Relaxed structures: R-3m LiPb(11-20) on P6/mmm LaCu2(10-11)

8 cells of LiPb(11-20) on 6 of LaCu2(10-11), with [1-100] along [1-10-1]; the film is strained by +0.9% and −3.1% in the plane and +1.4% along its normal. The learned potential PET-MAD placed the film on the substrate, for up to three pairs of terminations. DFT then relaxed up to 6 Å on each side of the interface, with the rest of the substrate held and the rest of the film rigid, and the same atoms of each slab alone.

The interface (60 Cu, 30 La, 40 Li and 40 Pb atoms), relaxed in r2SCAN+rVV10:
170
Lattice="6.425 5.3449 0 -12.85 10.6897 0 0 0 38.4" pbc="T T F"
Cu -2.149 2.304 7.491
Cu 2.134 2.304 7.491
Cu -8.574 7.649 7.491
Cu -4.29 7.649 7.491
Cu -0.007 7.649 7.491
Cu -6.432 12.994 7.491
La -0.005 0.132 7.613
La -6.43 5.477 7.613
La -2.147 5.477 7.613
La 2.136 5.477 7.613
La -8.572 10.821 7.613
La -4.289 10.821 7.613
Cu -0.007 3.255 8.11
Cu -6.432 8.6 8.11
Cu -2.149 8.6 8.11
Cu 2.134 8.6 8.11
Cu -8.574 13.944 8.11
Cu -4.291 13.944 8.11
Cu -4.282 5.208 9.696
Cu 0.002 5.208 9.696
Cu 4.285 5.208 9.696
Cu -10.707 10.553 9.696
Cu -6.423 10.553 9.696
Cu -2.14 10.553 9.696
La -2.142 2.937 10.329
La 2.142 2.937 10.329
La -8.567 8.282 10.329
La -4.284 8.282 10.329
La 0 8.282 10.329
La -6.425 13.626 10.329
Cu 0.002 0.725 10.629
Cu -6.424 6.07 10.629
Cu -2.14 6.07 10.629
Cu 2.143 6.07 10.629
Cu -8.565 11.415 10.629
Cu -4.282 11.415 10.629
Cu 0 2.439 12.452
Cu -6.425 7.784 12.452
Cu -2.142 7.784 12.452
Cu 2.142 7.784 12.452
Cu -8.567 13.129 12.452
Cu -4.283 13.129 12.452
La -4.283 5.541 12.897
La 0 5.541 12.897
La 4.283 5.541 12.897
La -10.708 10.886 12.897
La -6.425 10.886 12.897
La -2.142 10.886 12.897
Cu -2.142 3.297 13.342
Cu 2.142 3.297 13.342
Cu -8.567 8.642 13.342
Cu -4.283 8.642 13.342
Cu 0 8.642 13.342
Cu -6.425 13.987 13.342
Cu 2.153 5.104 15.037
Cu 0.048 10.5 15.032
Cu -2.099 5.111 15.061
Cu -8.59 10.418 15.083
Cu -4.266 10.419 15.124
Cu -6.427 15.743 15.056
La 0.004 2.844 15.535
La -2.071 8.237 15.532
La -6.45 8.207 15.604
La 2.181 8.208 15.559
La -8.609 13.489 15.57
La -4.266 13.483 15.601
Cu 4.275 5.996 15.915
Cu -4.19 6.099 15.913
Cu 0.042 5.97 15.996
Cu -10.744 11.273 16.002
Cu -6.454 11.274 15.988
Cu -2.105 11.226 16.148
Cu 2.119 2.257 17.826
Cu -2.079 2.357 17.784
Cu 0.157 7.651 17.844
Cu -6.573 12.965 17.752
Cu -4.173 7.74 17.89
La -6.097 5.364 17.998
La 6.299 5.4 18.04
La 2.233 5.374 18.09
La -2.071 5.54 18.121
Cu -8.634 7.522 18.066
La -8.703 10.632 18.195
La -4.393 10.742 18.22
Cu -1.928 8.797 18.495
Cu -0.025 3.299 18.605
Cu -6.41 8.384 18.694
Cu -4.448 13.86 18.664
Cu 2.279 8.398 18.848
Cu -8.639 13.675 18.893
Pb -1.756 11.125 20.523
Pb -6.397 12.689 20.512
Pb 1.805 3.069 20.605
Li 0.124 8.498 20.586
Li -1.29 2.406 20.761
Pb -2.748 7.903 20.831
Pb -11.591 10.53 20.929
Pb -3.488 4.593 20.997
Li -5.503 7.04 20.969
Pb -7.174 9.479 21.024
Li -3.435 13.397 20.987
Li 4.574 4.343 21.148
Li -0.306 5.342 21.054
Pb 2.421 6.654 21.127
Li -9 11.902 21.363
Li -4.427 10.454 21.465
Li 1.26 1.689 23.335
Li -7.642 7.501 23.297
Li -2.064 9.625 23.339
Li -6.015 14.31 23.326
Pb -5.676 5.224 23.365
Li -2.833 6.264 23.429
Pb -0.019 7.27 23.397
Li -6.806 11.14 23.445
Pb -0.812 3.964 23.535
Li 1.998 4.955 23.472
Pb 4.863 6.03 23.481
Li 2.809 8.335 23.535
Pb -4.919 8.588 23.515
Pb -9.597 9.96 23.469
Pb -3.986 12.053 23.671
Pb -8.824 13.456 23.656
Li -1.219 2.329 25.989
Pb 1.591 3.331 25.989
Li 4.402 4.334 25.989
Pb -3.227 4.668 25.989
Li -0.416 5.67 25.989
Pb 2.395 6.672 25.989
Li -5.235 7.006 25.989
Pb -2.424 8.008 25.989
Li 0.387 9.01 25.989
Pb -7.243 9.344 25.989
Li -4.432 10.347 25.989
Pb -12.062 10.681 25.989
Pb -1.621 11.349 25.989
Li -9.251 11.683 25.989
Pb -6.44 12.685 25.989
Li -3.629 13.687 25.989
Li 1.188 1.663 28.448
Li 1.991 5.003 28.448
Li -2.827 6.34 28.448
Li -7.646 7.676 28.448
Li 2.795 8.344 28.448
Li -2.024 9.68 28.448
Li -6.843 11.016 28.448
Li -6.04 14.357 28.448
Pb -0.819 4.001 28.544
Pb -5.638 5.337 28.544
Pb 4.803 6.005 28.544
Pb -0.016 7.342 28.544
Pb -4.835 8.678 28.544
Pb -9.653 10.014 28.544
Pb -4.031 12.018 28.544
Pb -8.85 13.355 28.544
Li -1.225 2.334 31.018
Pb 1.583 3.338 31.002
Li 4.396 4.339 31.018
Pb -3.235 4.674 31.002
Li -0.422 5.675 31.018
Pb 2.387 6.678 31.002
Li -5.241 7.011 31.018
Pb -2.432 8.015 31.002
Li 0.381 9.015 31.018
Pb -7.251 9.351 31.002
Li -4.438 10.351 31.018
Pb -12.07 10.687 31.002
Pb -1.629 11.355 31.002
Li -9.257 11.688 31.018
Pb -6.448 12.691 31.002
Li -3.635 13.692 31.018

The strained slab of R-3m LiPb(11-20) alone (40 Li and 40 Pb atoms), relaxed in r2SCAN+rVV10:
80
Lattice="6.425 5.3449 0 -12.85 10.6897 0 0 0 24" pbc="T T F"
Li -1.303 2.363 6.951
Pb 1.531 3.365 6.996
Li 4.32 4.361 6.961
Pb -3.283 4.706 6.999
Li -0.496 5.698 6.955
Pb 2.338 6.693 7.001
Li -5.314 7.043 6.962
Pb -2.476 8.032 7.004
Li 0.31 9.049 6.954
Pb -7.306 9.373 6.996
Li -4.512 10.379 6.964
Pb -12.122 10.705 7.003
Pb -1.677 11.387 7.002
Li -9.336 11.719 6.952
Pb -6.499 12.718 7.002
Li -3.712 13.718 6.964
Pb -0.547 3.92 9.437
Pb -5.363 5.26 9.438
Pb 5.073 5.931 9.435
Pb 0.258 7.266 9.433
Pb -4.555 8.601 9.441
Pb -9.38 9.941 9.436
Pb -3.754 11.939 9.443
Pb -8.574 13.273 9.441
Li 1.517 1.577 9.52
Li -3.304 2.913 9.519
Li 2.321 4.908 9.523
Li -2.495 6.245 9.524
Li -7.311 7.592 9.522
Li -1.69 9.592 9.52
Li -6.509 10.923 9.52
Li -5.708 14.266 9.525
Li -1.195 2.326 12.01
Pb 1.616 3.328 12.01
Li 4.427 4.33 12.01
Pb -3.203 4.664 12.01
Li -0.392 5.666 12.01
Pb 2.419 6.669 12.01
Li -5.21 7.003 12.01
Pb -2.4 8.005 12.01
Li 0.411 9.007 12.01
Pb -7.218 9.341 12.01
Li -4.407 10.343 12.01
Pb -12.037 10.677 12.01
Pb -1.596 11.345 12.01
Li -9.226 11.679 12.01
Pb -6.415 12.681 12.01
Li -3.604 13.684 12.01
Li 1.213 1.659 14.47
Li 2.016 5 14.47
Li -2.803 6.336 14.47
Li -7.621 7.672 14.47
Li 2.819 8.34 14.47
Li -2 9.677 14.47
Li -6.818 11.013 14.47
Li -6.015 14.353 14.47
Pb -0.794 3.998 14.565
Pb -5.613 5.334 14.565
Pb 4.827 6.002 14.565
Pb 0.009 7.338 14.565
Pb -4.81 8.675 14.565
Pb -9.629 10.011 14.565
Pb -4.007 12.015 14.565
Pb -8.826 13.351 14.565
Li -1.201 2.331 17.039
Pb 1.608 3.335 17.024
Li 4.421 4.335 17.039
Pb -3.211 4.671 17.024
Li -0.398 5.671 17.039
Pb 2.411 6.675 17.024
Li -5.216 7.008 17.039
Pb -2.408 8.011 17.024
Li 0.405 9.012 17.039
Pb -7.226 9.348 17.024
Li -4.413 10.348 17.039
Pb -12.045 10.684 17.024
Pb -1.604 11.352 17.024
Li -9.232 11.684 17.039
Pb -6.423 12.688 17.024
Li -3.61 13.689 17.039
